Relaxed structures: amorphous Zr78Al15Fe7

A learned potential made each cell by melting and quenching, and DFT then relaxed it at 0 K.

A cell of the glass, with its volume free (Al16Fe7Zr80), relaxed in r2SCAN:
103
Lattice="13.0099 0 0 0 13.0099 0 0 0 13.0099" pbc="T T T"
Zr 5.235 3.134 0.181
Al 8.869 6.271 0.158
Zr 4.421 0.369 0.285
Zr 3.416 10.461 0.389
Zr 10.757 8.394 0.582
Al 10.061 1.831 0.923
Zr 11.331 4.818 0.954
Zr 1.492 5.065 1.043
Zr 9.498 11.596 1.049
Zr 7.326 0.941 1.44
Fe 1.897 7.916 1.351
Zr 6.353 10.893 1.423
Zr 1.528 12.685 1.499
Zr 7.521 4.184 1.826
Zr 4.472 8.192 1.862
Al 2.897 2.423 2.009
Zr 4.555 5.247 2.075
Zr 7.231 7.685 2.095
Zr 12.81 2.234 2.157
Zr 12.634 7.595 2.452
Zr 12.331 10.742 2.666
Zr 9.438 9.376 3.027
Zr 9.717 6.285 3.122
Zr 4.281 12.844 3.094
Zr 2.308 10.053 3.198
Zr 10.033 3.303 3.438
Zr 10.613 0.392 3.5
Zr 5.305 2.788 3.498
Zr 2.528 6.398 3.681
Al 8.045 11.874 3.766
Zr 12.545 5.006 3.852
Al 7.809 1.762 4.276
Al 5.468 7.026 4.333
Zr 0.958 0.077 4.392
Zr 5.778 9.889 4.443
Zr 2.04 3.416 4.556
Fe 1.004 8.192 4.642
Zr 7.335 4.782 4.758
Zr 10.582 10.934 5.091
Al 12.273 2.383 5.172
Zr 8.367 7.755 5.187
Zr 11.547 8.003 5.45
Al 3.708 1.452 5.463
Zr 5.984 12.797 5.528
Al 0.413 10.47 5.574
Zr 3.283 11.509 5.71
Zr 3.345 8.371 5.907
Zr 4.396 5.126 6.183
Zr 10.459 5.42 6.191
Zr 1.237 5.903 6.219
Zr 8.927 0.17 6.368
Zr 9.538 2.87 6.532
Zr 8.119 10.372 6.682
Zr 6.155 2.491 6.835
Zr 11.978 12.834 6.837
Zr 1.389 1.272 7.043
Zr 6.2 7.961 7.038
Al 0.928 8.577 7.31
Zr 7.349 5.158 7.699
Al 4.159 0.329 7.768
Zr 12.847 3.821 7.785
Zr 3.007 3.33 7.997
Zr 11.435 9.892 8.014
Zr 5.125 10.621 7.958
Zr 9.244 7.68 8.123
Al 12.176 6.826 8.269
Zr 1.799 11.268 8.343
Fe 3.183 8.902 8.518
Zr 2.663 6.439 8.801
Al 9.735 11.983 8.838
Zr 10.903 1.634 8.921
Zr 6.981 13.001 8.893
Zr 8.015 2.641 9.323
Zr 10.29 4.75 9.271
Zr 7.71 10.022 9.685
Zr 0.946 1.775 9.904
Zr 5.461 4.291 9.854
Zr 5.261 7.943 9.9
Zr 12.486 12.089 9.875
Zr 0.51 8.8 10.104
Zr 4.081 1.417 10.327
Zr 7.881 6.299 10.442
Al 3.069 9.907 10.668
Zr 0.257 5.385 10.754
Zr 10.752 7.582 10.799
Zr 5.36 11.487 11.07
Zr 3.027 4.228 11.214
Zr 10.574 10.537 11.319
Zr 9.327 0.38 11.409
Al 2.073 12.368 11.497
Al 6.633 1.213 11.563
Zr 11.628 2.847 11.625
Fe 10.702 5.26 11.638
Zr 2.854 7.389 11.987
Zr 8.509 3.613 12.073
Fe 5.298 8.975 12.344
Zr 8.005 9.09 12.434
Fe 7.552 11.831 12.396
Zr 1.525 2.136 12.644
Zr 5.928 6.208 12.592
Fe 0.138 7.218 12.706
Zr 12.142 12.957 12.767
Zr 0.523 9.913 12.929

A cell of the glass, with its volume free (Al14Fe7Zr76), relaxed in r2SCAN:
97
Lattice="12.7306 0 0 0 12.7306 0 0 0 12.7306" pbc="T T T"
Zr 11.217 0.878 0.01
Zr 10.845 10.442 0.097
Zr 7.934 0.38 0.399
Fe 2.287 4.319 0.556
Zr 4.774 0.414 0.847
Zr 12.414 3.877 0.786
Al 8.145 10.367 0.863
Fe 1.233 9.818 0.959
Zr 9.994 5.893 1.135
Zr 9.362 3 1.325
Fe 9.718 8.384 1.295
Zr 4.785 10.017 1.3
Al 4.407 3.321 1.506
Zr 1.743 1.709 1.584
Zr 6.945 5.044 1.65
Fe 10.055 12.325 1.792
Zr 1.17 6.136 2.024
Zr 4.354 6.45 2.14
Zr 11.979 8.271 2.099
Zr 7.385 8.068 2.269
Zr 12.673 11.612 2.437
Al 6.683 2.152 2.474
Al 11.537 1.514 2.776
Zr 3.133 11.676 2.898
Zr 2.344 8.732 3.057
Zr 6.547 11.773 3.06
Zr 9.737 10.19 3.317
Zr 2.244 4.041 3.488
Zr 8.924 0.786 3.729
Zr 11.552 4.225 3.693
Zr 4.153 1.442 3.986
Al 5.281 4.124 4.018
Zr 9.789 6.874 3.989
Zr 8.325 4.102 4.441
Zr 5.101 9.292 4.357
Zr 1.076 1.565 4.535
Al 6.495 6.511 4.482
Zr 0.031 9.521 4.792
Zr 3.619 6.484 4.945
Al 7.853 8.734 5.123
Zr 11.58 12.211 5.082
Zr 0.421 6.499 5.256
Zr 2.098 11.731 5.606
Zr 7.97 11.471 5.705
Al 5.038 11.896 5.713
Zr 6.673 1.711 5.9
Zr 10.381 2.15 5.875
Zr 3.212 3.372 6.18
Al 0.328 3.706 6.339
Zr 10.595 5.188 6.358
Zr 2.544 8.706 6.403
Zr 10.503 8.658 6.421
Al 8.138 6.588 6.725
Zr 5.862 4.749 6.801
Zr 5.617 8.233 7.034
Fe 12.667 7.827 7.408
Zr 0.557 0.842 7.502
Fe 8.541 1.286 7.583
Zr 2.697 5.831 7.731
Zr 3.909 1.039 7.759
Zr 10.179 12.059 7.8
Zr 0.538 10.61 7.883
Zr 8.328 9.319 8.095
Zr 6.76 12.061 8.14
Zr 3.766 10.719 8.198
Zr 8.547 3.953 8.362
Zr 11.284 2.596 8.636
Al 1.852 3.15 8.721
Zr 12.426 5.463 8.707
Al 6.5 2.059 8.786
Zr 9.819 6.625 9.285
Zr 4.662 3.977 9.384
Zr 6.655 6.506 9.395
Zr 1.259 7.925 9.449
Zr 11.077 9.287 9.478
Zr 4.089 7.651 9.777
Al 6.166 9.676 9.907
Al 2.109 12.609 9.851
Zr 11.771 12.472 10.102
Zr 8.931 1.497 10.212
Zr 5.304 0.182 10.59
Zr 8.634 11.284 10.598
Zr 1.645 5.085 10.943
Zr 0.496 2.181 11.06
Zr 10.66 4.019 11.219
Zr 0.646 10.121 11.169
Zr 3.692 10.336 11.232
Zr 3.282 2.344 11.51
Zr 7.904 5.313 11.496
Zr 8.758 8.345 11.533
Zr 11.911 7.133 11.838
Zr 6.459 2.783 11.958
Zr 4.572 5.281 12.022
Fe 6.296 11.005 12.169
Zr 5.704 7.902 12.308
Zr 2.488 7.751 12.549
Zr 1.864 12.237 12.696

A cell of the glass, with its volume free (Al16Fe7Zr80), relaxed in r2SCAN:
103
Lattice="12.9931 0 0 0 12.9931 0 0 0 12.9931" pbc="T T T"
Zr 0.144 2.561 0.15
Zr 10.95 4.76 0.105
Zr 7.393 9.853 0.195
Zr 2.836 4.131 0.446
Zr 10.282 8.984 0.549
Al 5.238 8.025 0.623
Zr 0.354 11.009 0.957
Zr 0.024 7.646 1.196
Zr 10.199 12.038 1.276
Zr 7.788 1.178 1.543
Zr 4.838 1.97 1.608
Al 8.409 4.42 1.629
Zr 2.594 9.318 1.79
Zr 5.893 11.667 1.798
Zr 7.415 7.28 2.393
Zr 3.133 12.336 2.43
Al 2.098 2.178 2.514
Zr 5.617 4.605 2.536
Zr 0.351 4.796 2.475
Zr 10.411 6.494 2.524
Zr 3.221 6.673 2.472
Zr 12.827 0.431 2.555
Zr 10.744 2.94 2.706
Fe 3.044 4.375 3.128
Zr 8.4 10.219 3.115
Zr 11.314 10.308 3.32
Zr 5.234 9.18 3.357
Zr 9.186 0.221 3.995
Zr 1.08 10.88 4.03
Zr 5.69 0.627 4.09
Zr 7.732 2.852 4.1
Zr 0.045 7.845 4.101
Al 2.117 0.428 4.926
Zr 0.405 2.799 4.922
Zr 8.408 5.437 4.863
Zr 3.65 2.962 4.994
Zr 5.009 6.205 4.974
Al 3.823 11.192 5.013
Zr 11.557 5.161 5.118
Zr 1.851 5.589 5.212
Al 7.384 8.195 5.206
Zr 2.676 8.571 5.237
Zr 10.226 8.079 5.268
Zr 12.075 0.015 5.469
Al 10.242 2.53 5.482
Zr 6.59 11.122 5.517
Fe 5.095 8.621 5.94
Al 12.268 10.054 6.148
Zr 9.533 11.066 6.159
Zr 6.044 3.474 6.613
Zr 7.801 0.905 6.657
Zr 4.537 0.299 6.88
Fe 8.928 6.909 7.034
Fe 10.143 0.608 7.152
Zr 0.292 7.569 7.16
Zr 1.834 11.176 7.239
Fe 4.105 4.769 7.285
Zr 6.332 6.539 7.515
Zr 1.486 1.099 7.689
Zr 8.855 3.953 7.685
Zr 11.892 2.496 7.838
Zr 1.426 4.285 7.807
Zr 3.259 6.935 7.772
Zr 4.65 10.078 7.794
Zr 7.638 9.306 7.922
Fe 6.592 11.823 7.949
Zr 11.154 5.749 8.132
Zr 11.864 12.209 8.3
Zr 10.488 8.946 8.401
Al 4.019 2.613 8.646
Al 8.986 11.756 8.939
Al 0.027 9.719 9.144
Zr 6.527 0.968 9.453
Zr 9.557 1.547 9.625
Zr 8.442 6.752 9.585
Zr 6.459 4.247 9.668
Zr 3.733 12.604 9.745
Al 0.887 6.681 9.82
Zr 2.748 9.089 9.781
Zr 3.325 5.047 10.292
Zr 12.422 3.978 10.37
Zr 6.231 10.736 10.385
Al 12.225 1.051 10.506
Zr 1.838 2.177 10.546
Al 9.596 4.4 10.544
Zr 5.562 7.74 10.542
Zr 1.16 11.799 10.67
Al 8.862 9.298 10.841
Zr 11.146 7.171 11.057
Zr 11.185 11.234 11.178
Zr 4.689 2.598 11.518
Zr 0.547 9.028 11.804
Zr 8.485 12.526 11.811
Zr 7.657 2.882 12.083
Zr 2.898 7.275 12.248
Zr 5.551 12.957 12.233
Al 0.604 5.585 12.289
Zr 3.786 10.405 12.316
Zr 5.507 5.345 12.497
Zr 8.321 6.623 12.614
Zr 10.334 1.728 12.732
Fe 12.584 0.103 12.81
Zr 2.553 0.521 12.972

A cell of the glass, with its volume free (Al14Fe7Zr76), relaxed in r2SCAN:
97
Lattice="12.7495 0 0 0 12.7495 0 0 0 12.7495" pbc="T T T"
Zr 1.707 11.101 0.118
Fe 0.017 5.589 0.166
Zr 10.974 10.557 0.255
Zr 5.046 9.969 0.373
Zr 11.15 7.478 0.669
Zr 11.377 3.127 0.841
Zr 4.013 5.993 0.928
Zr 9.1 0.674 0.957
Zr 1.61 3.807 1.094
Al 8.362 6.682 1.202
Zr 5.406 2.898 1.437
Fe 0.36 9.15 1.417
Al 6.108 12.681 1.456
Zr 12.261 0.343 1.64
Zr 8.252 9.934 1.634
Zr 8.494 3.689 1.671
Zr 2.754 0.979 1.884
Al 2.945 8.874 2.189
Fe 3.848 11.403 2.237
Zr 0.96 6.659 2.453
Fe 10.146 11.634 2.477
Zr 5.935 8.146 2.595
Zr 11.002 5.2 2.936
Zr 6.339 5.364 2.979
Zr 1.257 11.061 3.074
Zr 11.184 9.247 3.163
Zr 3.353 3.609 3.386
Al 6.035 10.807 3.397
Zr 10.259 2.151 3.695
Zr 0.457 2.595 3.704
Zr 8.172 12.677 3.82
Zr 8.852 7.301 3.857
Al 3.632 6.896 3.981
Zr 6.828 2.551 4.187
Zr 4.565 0.46 4.285
Fe 1.95 0.593 4.548
Zr 11.42 12.231 4.558
Zr 8.894 4.648 4.869
Zr 1.143 8.472 4.937
Zr 8.399 9.882 4.894
Zr 3.757 10.038 4.935
Zr 1.462 5.204 5.174
Zr 4.817 4.702 5.517
Zr 11.472 6.692 5.596
Zr 6.11 7.723 5.563
Al 11.502 3.807 5.894
Al 1.124 11.366 5.874
Zr 2.897 2.57 6.206
Zr 11.323 9.633 6.202
Zr 6.305 11.599 6.286
Zr 0.246 1.317 6.483
Zr 9.046 2.364 6.727
Al 8.801 7.321 6.755
Zr 9.316 12.149 6.756
Zr 3.208 6.958 7.01
Zr 7.107 4.888 7.052
Zr 5.983 1.783 7.204
Zr 3.454 12.435 7.256
Fe 0.334 7.326 7.498
Zr 4.883 9.307 7.903
Zr 1.534 9.614 7.877
Fe 5.585 6.705 8.005
Zr 0.592 4.782 8.078
Zr 11.876 11.744 8.228
Zr 8.028 9.739 8.331
Zr 10.113 5.005 8.356
Zr 4.126 4.313 8.594
Zr 10.677 8.256 8.66
Zr 11.193 2.04 8.764
Zr 1.664 2.225 9.261
Zr 8.544 0.456 9.387
Zr 5.807 11.8 9.376
Al 4.351 1.487 9.46
Zr 7.255 3.613 9.45
Zr 7.658 6.792 9.539
Al 1.862 7.44 9.533
Zr 1.688 12.197 9.842
Al 10.029 10.791 10.143
Zr 4.549 6.747 10.47
Zr 12.033 6.651 10.507
Al 6.219 9.189 10.486
Zr 3.292 9.88 10.543
Zr 0.023 9.709 10.574
Zr 12.256 3.638 10.861
Zr 2.023 5.138 11.08
Zr 11.505 0.375 11.227
Zr 9.267 2.594 11.381
Zr 6.481 1.582 11.524
Zr 8.959 8.463 11.514
Zr 3.865 3.18 11.719
Zr 9.67 5.354 11.793
Zr 7.71 11.498 11.766
Zr 4.034 0.017 11.945
Al 1.324 1.409 12.11
Zr 6.614 4.727 12.175
Zr 1.739 7.855 12.41
Al 6.344 7.53 12.542

A cell of the glass, with its volume free (Al16Fe7Zr80), relaxed in r2SCAN:
103
Lattice="12.9895 0 0 0 12.9895 0 0 0 12.9895" pbc="T T T"
Zr 4.742 11.944 0.131
Fe 1.615 1.982 0.213
Zr 5 8.85 0.296
Zr 0.26 4.128 0.485
Zr 10.233 3.128 0.667
Zr 9.904 0.033 0.808
Zr 6.145 6.144 1.067
Al 11.755 6.705 1.18
Zr 10.243 9.43 1.447
Zr 1.574 12.608 1.37
Zr 2.821 7.213 1.545
Zr 0.482 9.023 1.676
Zr 7.061 0.831 1.897
Zr 7.269 9.141 1.993
Zr 2.497 2.775 2.309
Zr 12.487 1.778 2.358
Zr 5.492 3.322 2.403
Al 4.21 0.448 2.506
Zr 8.868 6.426 2.521
Fe 5.897 11.332 2.51
Fe 8.238 3.786 2.595
Zr 11.892 11.579 2.662
Zr 3.429 10.4 2.789
Zr 0.809 5.585 3.044
Zr 11.246 4.538 3.172
Zr 8.629 11.506 3.304
Zr 5.164 7.799 3.353
Zr 9.86 1.548 3.593
Zr 3.696 5.202 3.814
Zr 11.78 7.766 3.926
Al 6.686 5.396 4.074
Al 9 8.701 4.286
Al 0.808 10.328 4.436
Zr 2.085 12.971 4.507
Zr 2.124 7.741 4.645
Zr 5.652 12.553 4.818
Zr 7.427 2.469 4.915
Zr 0.912 2.996 4.899
Zr 4.001 2.218 5.03
Zr 6.381 9.748 5.007
Zr 12.167 0.119 5.12
Zr 9.28 5.01 5.277
Zr 10.936 10.499 5.437
Fe 7.575 7.08 5.679
Zr 12.65 5.746 5.925
Zr 8.656 12.941 6.021
Zr 3.407 10.015 6.11
Zr 5.021 7.175 6.222
Zr 11.221 2.647 6.287
Zr 5.6 4.117 6.433
Zr 2.665 5.004 6.549
Al 12.984 8.615 6.61
Zr 10.027 7.572 6.698
Zr 8.468 10.094 7.116
Zr 3.494 12.778 7.166
Al 6.098 1.243 7.343
Zr 0.73 11.35 7.297
Zr 0.852 1.403 7.431
Zr 7.632 5.556 7.798
Zr 5.856 11.02 7.854
Zr 8.85 2.479 7.971
Zr 2.422 7.579 8.042
Zr 10.841 12.86 8.012
Al 10.593 4.954 8.105
Zr 0.51 4.257 8.414
Zr 3.559 2.836 8.494
Zr 11.041 9.818 8.548
Al 4.665 5.653 8.694
Zr 6.303 8.11 8.782
Zr 12.474 6.986 9.049
Zr 7.909 12.729 9.225
Fe 2.292 0.51 9.28
Al 11.705 2.245 9.375
Zr 3.122 10.702 9.41
Zr 9.337 7.214 9.726
Zr 6.482 2.816 9.842
Zr 0.742 9.329 9.916
Al 8.15 9.938 9.881
Fe 2.421 5.326 9.957
Zr 4.761 0.184 10.08
Zr 0.086 12.279 10.113
Al 8.886 4.249 10.365
Fe 4.365 4.083 10.72
Zr 1.626 2.74 10.823
Al 5.617 10.272 10.801
Zr 6.476 5.847 10.931
Zr 3.813 7.455 10.906
Zr 9.48 1.405 11.015
Zr 11.672 4.692 10.972
Zr 10.228 11.355 11.022
Zr 11.332 8.429 11.718
Al 2.362 12.96 11.702
Al 6.864 0.783 11.951
Zr 1.014 6.837 11.972
Zr 7.79 8.299 12.128
Zr 12.331 1.195 12.331
Zr 2.345 10.048 12.409
Zr 4.304 1.997 12.63
Zr 9.467 5.929 12.627
Al 12.46 11.046 12.819
Zr 7.751 11.223 12.756
Zr 7.211 3.545 12.88
Zr 3.462 4.813 12.937
